Relaxed structures: amorphous Y0.7Ti0.3O1.2N0.3 on GaN

The learned potential PET-MAD made the insulator by melting and quenching. DFT then relaxed each cell, the stacks only partly.

A periodic stack with two interfaces, and hydrogen caps where the channel is cut (Ga120H18N134O59Ti13Y30), relaxed in r2SCAN:
374
Lattice="9.5674 5.5237 0 -9.5674 5.5237 0 0 0 46.7922" pbc="T T T"
Ga -4.884 8.222 0.09
Ga -1.655 2.728 0.321
Ga -3.236 5.534 0.341
N -0.017 1.87 0.648
N -4.837 4.574 0.6
N -1.638 4.585 0.643
N 1.597 4.576 0.61
N -0.068 7.277 0.616
N 6.327 7.275 0.6
N 3.102 7.368 0.637
N -1.612 10.064 0.602
N 1.517 10.118 0.608
N 3.092 1.791 0.693
N 4.751 4.553 0.669
N -3.244 7.359 0.724
Ga 1.598 4.6 2.545
Ga -0.006 7.352 2.548
Ga 0.027 1.837 2.613
Ga 3.17 1.836 2.603
Ga -4.814 4.593 2.608
Ga -1.573 4.616 2.642
Ga 4.774 4.602 2.592
Ga 6.354 7.338 2.606
Ga 3.161 7.36 2.574
Ga -1.594 10.116 2.56
Ga 1.581 10.119 2.557
Ga -3.191 7.39 2.654
N 0 0 3.237
N -4.784 2.762 3.237
N -1.595 2.762 3.237
N 1.595 2.762 3.237
N 4.784 2.762 3.237
N -6.378 5.524 3.237
N -3.189 5.524 3.237
N 0 5.524 3.237
N 3.189 5.524 3.237
N 6.378 5.524 3.237
N -1.595 8.286 3.237
N 1.595 8.286 3.237
Ga 0 0 5.194
Ga -4.784 2.762 5.194
Ga -1.595 2.762 5.194
Ga 1.595 2.762 5.194
Ga 4.784 2.762 5.194
Ga -6.378 5.524 5.194
Ga -3.189 5.524 5.194
Ga 0 5.524 5.194
Ga 3.189 5.524 5.194
Ga 6.378 5.524 5.194
Ga -1.595 8.286 5.194
Ga 1.595 8.286 5.194
N -3.189 1.841 5.835
N 0 1.841 5.835
N 3.189 1.841 5.835
N -7.973 4.603 5.835
N -4.784 4.603 5.835
N -1.595 4.603 5.835
N 1.595 4.603 5.835
N 4.784 4.603 5.835
N 7.973 4.603 5.835
N -3.189 7.365 5.835
N 0 7.365 5.835
N 3.189 7.365 5.835
Ga -3.189 1.841 7.792
Ga 0 1.841 7.792
Ga 3.189 1.841 7.792
Ga -7.973 4.603 7.792
Ga -4.784 4.603 7.792
Ga -1.595 4.603 7.792
Ga 1.595 4.603 7.792
Ga 4.784 4.603 7.792
Ga 7.973 4.603 7.792
Ga -3.189 7.365 7.792
Ga 0 7.365 7.792
Ga 3.189 7.365 7.792
N 0 0 8.432
N -4.784 2.762 8.432
N -1.595 2.762 8.432
N 1.595 2.762 8.432
N 4.784 2.762 8.432
N -6.378 5.524 8.432
N -3.189 5.524 8.432
N 0 5.524 8.432
N 3.189 5.524 8.432
N 6.378 5.524 8.432
N -1.595 8.286 8.432
N 1.595 8.286 8.432
Ga 0 0 10.389
Ga -4.784 2.762 10.389
Ga -1.595 2.762 10.389
Ga 1.595 2.762 10.389
Ga 4.784 2.762 10.389
Ga -6.378 5.524 10.389
Ga -3.189 5.524 10.389
Ga 0 5.524 10.389
Ga 3.189 5.524 10.389
Ga 6.378 5.524 10.389
Ga -1.595 8.286 10.389
Ga 1.595 8.286 10.389
N -3.189 1.841 11.029
N 0 1.841 11.029
N 3.189 1.841 11.029
N -7.973 4.603 11.029
N -4.784 4.603 11.029
N -1.595 4.603 11.029
N 1.595 4.603 11.029
N 4.784 4.603 11.029
N 7.973 4.603 11.029
N -3.189 7.365 11.029
N 0 7.365 11.029
N 3.189 7.365 11.029
H -3.189 1.841 12.049
H 0 1.841 12.049
H 3.189 1.841 12.049
H -7.973 4.603 12.049
H -1.595 4.603 12.049
H 4.784 4.603 12.049
H -3.189 7.365 12.049
H 0 7.365 12.049
H 3.189 7.365 12.049
H -3.189 1.841 16.009
H 0 1.841 16.009
H 3.189 1.841 16.009
H -7.973 4.603 16.009
H -1.595 4.603 16.009
H 4.784 4.603 16.009
H -3.189 7.365 16.009
H 0 7.365 16.009
H 3.189 7.365 16.009
N -3.189 1.841 17.029
N 0 1.841 17.029
N 3.189 1.841 17.029
N -7.973 4.603 17.029
N -4.784 4.603 17.029
N -1.595 4.603 17.029
N 1.595 4.603 17.029
N 4.784 4.603 17.029
N 7.973 4.603 17.029
N -3.189 7.365 17.029
N 0 7.365 17.029
N 3.189 7.365 17.029
Ga 0 0 17.669
Ga -4.784 2.762 17.669
Ga -1.595 2.762 17.669
Ga 1.595 2.762 17.669
Ga 4.784 2.762 17.669
Ga -6.378 5.524 17.669
Ga -3.189 5.524 17.669
Ga 0 5.524 17.669
Ga 3.189 5.524 17.669
Ga 6.378 5.524 17.669
Ga -1.595 8.286 17.669
Ga 1.595 8.286 17.669
N 0 0 19.626
N -4.784 2.762 19.626
N -1.595 2.762 19.626
N 1.595 2.762 19.626
N 4.784 2.762 19.626
N -6.378 5.524 19.626
N -3.189 5.524 19.626
N 0 5.524 19.626
N 3.189 5.524 19.626
N 6.378 5.524 19.626
N -1.595 8.286 19.626
N 1.595 8.286 19.626
Ga -3.189 1.841 20.266
Ga 0 1.841 20.266
Ga 3.189 1.841 20.266
Ga -7.973 4.603 20.266
Ga -4.784 4.603 20.266
Ga -1.595 4.603 20.266
Ga 1.595 4.603 20.266
Ga 4.784 4.603 20.266
Ga 7.973 4.603 20.266
Ga -3.189 7.365 20.266
Ga 0 7.365 20.266
Ga 3.189 7.365 20.266
N -3.189 1.841 22.223
N 0 1.841 22.223
N 3.189 1.841 22.223
N -7.973 4.603 22.223
N -4.784 4.603 22.223
N -1.595 4.603 22.223
N 1.595 4.603 22.223
N 4.784 4.603 22.223
N 7.973 4.603 22.223
N -3.189 7.365 22.223
N 0 7.365 22.223
N 3.189 7.365 22.223
Ga 0 0 22.863
Ga -4.784 2.762 22.863
Ga -1.595 2.762 22.863
Ga 1.595 2.762 22.863
Ga 4.784 2.762 22.863
Ga -6.378 5.524 22.863
Ga -3.189 5.524 22.863
Ga 0 5.524 22.863
Ga 3.189 5.524 22.863
Ga 6.378 5.524 22.863
Ga -1.595 8.286 22.863
Ga 1.595 8.286 22.863
N 0 0 24.82
N -4.784 2.762 24.82
N -1.595 2.762 24.82
N 1.595 2.762 24.82
N 4.784 2.762 24.82
N -6.378 5.524 24.82
N -3.189 5.524 24.82
N 0 5.524 24.82
N 3.189 5.524 24.82
N 6.378 5.524 24.82
N -1.595 8.286 24.82
N 1.595 8.286 24.82
Ga -4.789 4.603 25.421
Ga -1.589 4.601 25.447
Ga -3.2 7.377 25.43
Ga -3.176 1.848 25.463
Ga 0.025 1.842 25.528
Ga 3.191 1.853 25.501
Ga -7.971 4.612 25.492
Ga 1.603 4.589 25.529
Ga 4.787 4.615 25.471
Ga 7.979 4.618 25.451
Ga 0.017 7.365 25.453
Ga 3.197 7.366 25.464
N -4.754 4.624 27.333
N -3.099 1.882 27.408
N -1.573 4.644 27.388
N 8.002 4.631 27.403
N 4.832 4.678 27.407
N -6.303 7.397 27.447
N -3.18 7.419 27.361
N 0.066 7.4 27.413
N 3.255 7.407 27.389
N 0.095 1.847 27.489
N -7.938 4.645 27.456
N 1.623 4.602 27.517
Ga -3.196 5.564 27.89
Ga -1.563 8.308 27.91
Ga -4.694 2.812 28.018
Ga -6.3 5.556 28.039
Ga 0.02 5.558 28.024
Ga 6.446 5.585 28.02
Ga 0.011 0.012 28.139
Ga -1.497 2.803 28.073
Ga 4.823 2.843 28.08
Ga 3.218 5.576 28.106
Ga 1.675 8.314 28.053
Ga 1.728 2.716 28.368
O -3.357 5.784 29.764
O -1.672 8.097 29.76
O -1.312 2.9 29.883
N -4.495 2.994 29.905
O 4.917 3.293 29.883
O -6.073 5.426 29.874
O -0.326 5.648 29.899
O 1.987 8.357 29.889
O 6.592 5.673 29.975
N 3.442 5.826 29.973
O -0.124 10.666 29.954
N 2.014 2.639 30.231
Ti -1.825 6.473 30.558
Ti 4.967 5.02 30.658
Ti 3.651 7.629 30.683
Y -7.859 4.675 31.016
Ti -4.596 4.742 30.958
Y 0.41 3.801 31.078
Y -1.58 9.676 31.338
Y -2.608 2.175 31.39
Y 3.702 2.453 31.754
O -2.977 4.37 31.94
O -6.087 3.527 32.028
O 4.841 6.833 32.011
O 5.347 4.117 32.217
O -1.826 7.183 32.213
O -5.09 5.999 32.27
O 0.248 9.267 32.37
O -0.395 2.3 32.467
O 0.72 5.289 32.76
O 7.613 5.737 33.11
Y 0.26 7.276 33.351
Y -3.31 5.858 33.712
Ti 4.196 7.914 33.696
N 2.573 2.933 33.777
Ti -0.513 1.172 33.886
O -4.254 7.825 34.186
Y 5.93 4.603 34.27
N -4.543 3.831 34.475
N 2.399 7.974 34.531
Y 0.826 4.158 34.576
O 5.176 6.646 34.685
N -1.251 6.349 34.892
O -8.768 5.832 34.982
Ti 3.747 2.581 35.136
Y -6.731 4.751 35.099
N -0.899 2.47 35.172
O -2.055 9.189 35.645
Y -3.098 2.49 35.798
O 1.609 5.646 36.032
O -5.758 6.43 36.047
O 4.572 4.078 36.074
Ti -1.336 7.587 36.187
Ti 2.137 7.443 36.306
O 2.103 2.875 36.736
Y 0.395 1.61 36.831
O 0.359 7.941 36.976
O 2.608 9.309 37.034
O 7.053 6.128 37.118
O -3.363 3.624 37.6
Y 6.352 3.961 37.581
Y 2.842 4.764 37.65
O 3.466 6.889 37.582
O -2.569 7.315 37.589
Y -5.998 7.033 38.195
O -8.044 6.096 38.542
Y 0.862 9.549 38.481
Y -2.718 5.39 38.603
Y -5.175 3.074 38.693
O 4.539 3.594 38.744
O -0.67 2.148 38.806
Ti 7.534 6.451 38.843
O -4.853 5.402 39.127
N -1.483 10.184 39.364
O 6.05 7.094 39.641
N 1.797 4.555 39.789
O 2.369 9.034 39.867
O 3.101 1.917 40.346
N -1.444 4.881 40.338
Y 0.905 1.989 40.463
Y 3.918 3.993 40.838
Ti 0.337 5.018 40.88
Y -6.058 5.333 41.061
Y -2.523 2.973 41.171
Ti 7.954 4.804 41.346
N -4.682 3.414 41.381
Y 2.725 7.671 41.521
N -1.019 1.006 41.681
O 6.17 4.482 41.951
O 0.476 3.551 42.09
O 0.909 6.382 42.105
O 3.668 5.852 42.206
O -0.597 9.158 42.421
O -7.723 6.505 42.581
O 2.729 9.373 42.749
O -4.922 6.269 42.835
O 3.658 3.231 42.926
O -2.611 2.817 43.408
Y -4.69 4.165 43.526
Y 2.026 4.711 43.631
Y -0.472 2.279 43.665
Y 5.215 6.422 43.654
Y 0.99 10.229 43.675
Ti -6.367 7.128 43.789
Y -0.331 7.135 43.793
Y -3.625 8.687 43.752
O 1.716 2.676 44.827
N 0.024 5.166 44.752
O 6.246 5.022 44.915
O -6.575 5.493 44.919
O -0.266 0.48 44.976
O 3.441 5.599 44.964
O -2.027 7.835 44.97
O 4.706 8.117 44.982
O 1.007 8.393 44.956
O -4.993 7.765 45.137
Ga 0.014 5.442 46.575
Ga 1.596 2.764 46.691
Ga 6.342 5.378 46.722
Ga -6.466 5.519 46.747
Ga 9.493 5.55 46.743
Ga -1.645 8.201 46.748
Ga 1.483 8.26 46.73
Ga 3.189 5.521 46.757
Ga 4.699 8.221 46.774
